Relaxed structures from a DFT study of one CO molecule in amorphous Si4O5N2

They can include metastable forms, forms that only their symmetry keeps from distorting, and reference structures, such as a clean host or a free molecule. Many lattices were held, and may come from another functional. Learned potentials proposed many of the starting structures, and made any amorphous part.

A cell of the film with one added CO (1 C, 20 N, 51 O and 40 Si atoms), relaxed in r2SCAN+rVV10:
112
Lattice="11.4349 -0.0912 0.0639 -0.0918 11.4043 0.1485 0.0654 0.1486 11.1513" pbc="T T T"
O 7.466 5.543 0.29
Si 4.686 2.637 0.392
Si 1.994 7.785 0.424
Si 1.481 10.524 0.44
O 6.246 3.101 0.593
O 0.468 7.336 0.622
Si 7.691 2.372 0.74
N 3.523 3.832 0.918
O 9.185 7.489 0.874
N 2.994 6.542 1.036
N 7.201 0.75 1.079
O 11.036 2.245 1.126
N 2.461 9.314 1.125
O 7.674 9.559 1.206
N 9.744 11.231 1.158
N 4.323 1.206 1.294
O 10.219 5.173 1.265
N 5.637 7.339 1.343
Si 10.552 6.773 1.381
O 0.948 0.012 1.464
Si 5.705 0.312 1.809
Si 11.038 0.766 1.827
Si 8.205 10.966 1.817
Si 6.487 8.732 1.945
O 8.485 3.09 1.964
N 5.296 10.002 2.032
Si 4.203 6.859 2.227
Si 9.276 4.428 2.367
Si 3.64 9.652 2.407
Si 3.3 4.085 2.651
Si 3.392 1.245 2.77
O 8.133 5.473 2.877
O 1.833 1.608 3.025
O 1.723 4.405 3.01
O 10.859 7.12 2.959
O 3.752 8.167 3.122
N 4.34 5.401 3.162
O 7.341 8.146 3.231
O 3.226 11.004 3.256
O 5.801 0.822 3.387
O 10.847 0.909 3.432
O 3.878 2.735 3.382
O 10.386 4.059 3.489
O 8.018 11.076 3.493
Si 7.785 6.721 3.845
Si 0.451 4.267 4.029
Si 0.744 1.454 4.197
Si 7.093 0.542 4.347
Si 10.801 6.891 4.54
Si 5.237 5.269 4.63
O 7.801 1.986 4.726
O 6.468 6.328 4.725
O 0.61 2.903 4.906
O 5.938 3.828 4.904
N 9.132 6.71 4.917
N 0.359 5.629 5.056
O 1.21 0.387 5.286
O 0.02 8.199 5.326
Si 7.211 3.18 5.664
O 4.223 5.606 5.847
N 6.313 11.345 5.988
O 8.248 4.363 6.09
Si 8.748 5.878 6.343
Si 0.466 5.602 6.75
Si 0.47 8.398 6.883
O 1.464 9.654 6.905
Si 0.872 11.161 6.881
O 6.736 2.45 7.038
Si 5.903 1.06 7.166
O 10.267 5.791 7.176
O 8.38 10.033 7.198
Si 6.793 10.246 7.266
O 10.72 11.076 7.276
Si 4.482 5.641 7.446
O 4.384 1.55 7.546
N 1.148 6.959 7.518
N 8.257 6.968 7.521
O 0.967 4.335 7.576
O 6.172 8.77 7.57
O 5.979 6.054 7.811
O 1.694 0.536 7.895
N 10.527 8.517 7.927
O 4.111 4.164 7.972
Si 9.744 10.022 8.025
O 3.654 6.853 8.102
Si 6.802 7.393 8.253
Si 9.76 7.035 8.358
O 6.339 11.361 8.404
Si 3.874 2.699 8.606
Si 2.237 6.868 8.856
N 2.235 2.661 9.179
Si 1.303 4.076 9.175
Si 1.469 1.152 9.362
O 9.416 10.418 9.583
N 2.196 5.401 9.816
N 9.858 6.396 9.822
O 4.743 2.523 9.949
N 7.089 7.523 9.945
O 2.183 8.076 9.931
N 11.243 1.08 9.975
O 11.32 3.739 9.987
C 4.718 9.242 10.069
O 4.753 10.366 10.224
O 2.364 0.242 10.376
O 4.903 5.737 10.527
Si 10.574 2.508 10.716
O 8.929 2.553 10.707
Si 8.57 6.802 10.74
Si 10.424 10.999 10.707
O 0.245 10.049 10.798
Si 3.387 5.395 11.101
Si 6.181 6.579 11.09

A cell of the film with one added CO (1 C, 20 N, 51 O and 40 Si atoms), relaxed in r2SCAN+rVV10:
112
Lattice="11.4349 -0.0912 0.0639 -0.0918 11.4043 0.1485 0.0654 0.1486 11.1513" pbc="T T T"
O 7.434 5.531 0.272
Si 4.671 2.601 0.355
Si 2.005 7.782 0.428
Si 1.525 10.53 0.417
O 6.238 3.049 0.557
O 0.469 7.344 0.623
Si 7.7 2.391 0.81
O 9.173 7.478 0.841
N 3.517 3.805 0.897
O 11.05 2.273 1.136
N 2.982 6.521 1.053
N 2.487 9.314 1.116
N 7.269 0.778 1.239
N 9.781 11.208 1.216
N 4.333 1.176 1.284
O 10.232 5.174 1.264
N 5.63 7.336 1.316
O 7.712 9.56 1.256
O 1.022 0.091 1.409
Si 10.544 6.78 1.371
Si 5.72 0.294 1.817
Si 11.081 0.786 1.814
Si 6.495 8.718 1.936
Si 8.253 10.947 1.907
O 8.469 3.119 2.032
N 5.312 9.988 2.002
Si 4.213 6.838 2.223
Si 9.293 4.449 2.38
Si 3.664 9.633 2.393
Si 3.314 4.059 2.632
Si 3.417 1.213 2.783
O 8.137 5.499 2.836
O 1.741 4.372 3.018
O 10.82 7.128 2.961
O 1.871 1.56 3.117
N 4.363 5.37 3.144
O 3.775 8.151 3.117
O 7.298 8.112 3.253
O 3.248 10.97 3.258
O 5.776 0.776 3.405
O 10.85 0.934 3.408
O 3.91 2.716 3.351
O 10.403 4.084 3.502
O 8.029 10.988 3.571
Si 7.77 6.69 3.856
Si 0.471 4.261 4.042
Si 0.72 1.443 4.224
Si 7.067 0.459 4.361
Si 10.781 6.864 4.543
Si 5.232 5.206 4.629
O 6.479 6.245 4.747
O 7.767 1.89 4.772
O 0.603 2.897 4.924
O 5.9 3.755 4.938
N 9.117 6.615 4.926
N 0.381 5.633 5.06
O 1.039 0.323 5.303
O -0.035 8.185 5.338
Si 7.133 3.052 5.72
O 4.195 5.563 5.82
N 6.222 11.212 5.93
O 8.196 4.221 6.146
Si 8.713 5.744 6.329
Si 0.449 5.595 6.758
Si 0.353 8.388 6.913
Si 0.668 11.154 6.91
O 6.571 2.241 7.026
O 1.306 9.669 7
Si 5.624 0.897 7.053
O 10.236 5.706 7.166
Si 6.519 10.052 7.21
O 10.51 11.025 7.295
O 4.169 1.55 7.447
Si 4.413 5.579 7.424
O 6.042 8.515 7.397
N 8.189 6.817 7.5
O 8.106 10.021 7.486
O 0.98 4.334 7.575
N 1.065 6.969 7.562
O 1.489 0.617 7.855
O 5.918 5.885 7.851
N 10.359 8.465 7.887
O 3.985 4.127 7.951
O 3.6 6.814 8.054
Si 9.578 9.962 8.1
Si 6.735 7.249 8.211
O 5.634 11.011 8.218
Si 9.681 6.948 8.331
Si 3.782 2.665 8.587
Si 2.209 6.866 8.857
N 2.177 2.649 9.227
Si 1.27 4.074 9.182
Si 1.403 1.145 9.363
O 7.518 0.749 9.516
O 9.429 10.307 9.69
N 2.157 5.402 9.829
N 9.817 6.344 9.807
O 4.705 2.48 9.903
N 7.032 7.496 9.894
O 2.248 8.069 9.941
N 11.2 1.059 10.024
O 11.275 3.733 9.963
C 6.731 0.146 10.09
O 2.367 0.192 10.277
O 4.865 5.732 10.516
Si 10.558 2.515 10.738
Si 8.54 6.781 10.72
O 8.927 2.602 10.782
O 0.268 10.032 10.841
Si 10.431 10.958 10.764
Si 3.357 5.38 11.102
Si 6.152 6.566 11.068
